Relaxed structures: Fm-3m Pt(100) on C2/m Ga4GeO8(20-1)

12 cells of Pt(100) on 4 of Ga4GeO8(20-1), with [02-1] along [1-32]; the film is strained by +3.7% and −3.7% in the plane and −0.1% along its normal. The learned potential PET-MAD placed the film on the substrate, for up to three pairs of terminations. DFT then relaxed up to 6 Å on each side of the interface, with the rest of the substrate held and the rest of the film rigid, and the same atoms of each slab alone.

The strained slab of Fm-3m Pt(100) alone (Pt72), relaxed in r2SCAN+rVV10:
72
Lattice="-4.5107 7.7177 0 -7.5178 -7.7177 0 0 0 23.04" pbc="T T F"
Pt -8.287 -5.038 6.69
Pt -6.407 -3.109 6.69
Pt -8.539 -1.179 6.69
Pt -4.527 -1.181 6.69
Pt -10.671 0.753 6.69
Pt -6.661 0.752 6.69
Pt -2.651 0.751 6.69
Pt -8.79 2.681 6.69
Pt -4.78 2.68 6.689
Pt -6.91 4.61 6.69
Pt -2.901 4.61 6.689
Pt -5.03 6.539 6.69
Pt -6.283 -5.037 8.604
Pt -8.413 -3.108 8.601
Pt -4.403 -3.108 8.604
Pt -10.543 -1.178 8.602
Pt -6.533 -1.179 8.601
Pt -2.524 -1.178 8.603
Pt -8.664 0.751 8.602
Pt -4.654 0.751 8.601
Pt -0.645 0.751 8.603
Pt -6.784 2.681 8.602
Pt -2.775 2.681 8.602
Pt -4.904 4.61 8.602
Pt -8.287 -5.037 10.544
Pt -6.407 -3.107 10.544
Pt -8.537 -1.178 10.543
Pt -4.528 -1.178 10.544
Pt -10.667 0.751 10.544
Pt -6.657 0.751 10.543
Pt -2.648 0.751 10.544
Pt -8.787 2.68 10.544
Pt -4.778 2.68 10.544
Pt -6.908 4.61 10.544
Pt -2.898 4.61 10.543
Pt -5.028 6.539 10.544
Pt -6.28 -5.037 12.496
Pt -8.411 -3.108 12.496
Pt -4.401 -3.108 12.496
Pt -10.541 -1.179 12.496
Pt -6.531 -1.179 12.496
Pt -2.522 -1.179 12.496
Pt -8.661 0.751 12.496
Pt -4.652 0.751 12.496
Pt -0.642 0.751 12.496
Pt -6.782 2.68 12.496
Pt -2.772 2.68 12.496
Pt -4.902 4.61 12.496
Pt -8.287 -5.037 14.453
Pt -6.408 -3.108 14.453
Pt -8.538 -1.178 14.453
Pt -4.528 -1.178 14.453
Pt -10.668 0.751 14.453
Pt -6.658 0.751 14.453
Pt -2.649 0.751 14.453
Pt -8.788 2.681 14.453
Pt -4.779 2.681 14.453
Pt -6.909 4.61 14.453
Pt -2.899 4.61 14.453
Pt -5.029 6.539 14.453
Pt -6.285 -5.036 16.364
Pt -8.415 -3.107 16.364
Pt -4.405 -3.107 16.364
Pt -10.545 -1.177 16.364
Pt -6.535 -1.177 16.364
Pt -2.526 -1.177 16.364
Pt -8.665 0.752 16.364
Pt -4.656 0.752 16.364
Pt -0.646 0.752 16.364
Pt -6.786 2.681 16.364
Pt -2.776 2.681 16.364
Pt -4.906 4.611 16.364
